Relaxed crystal structures

TlInTe (P21/c), relaxed in r2SCAN+rVV10:
{"group": "P2_1/c", "cell": {"a": 6.867, "b": 6.856, "c": 8.688, "beta": 113.24}, "sites": [["Tl", "4e", 0.0112, 0.0585, 0.1956], ["In", "4e", 0.3894, 0.2102, 0.0369], ["Te", "4e", 0.3056, 0.6299, 0.1106]]}
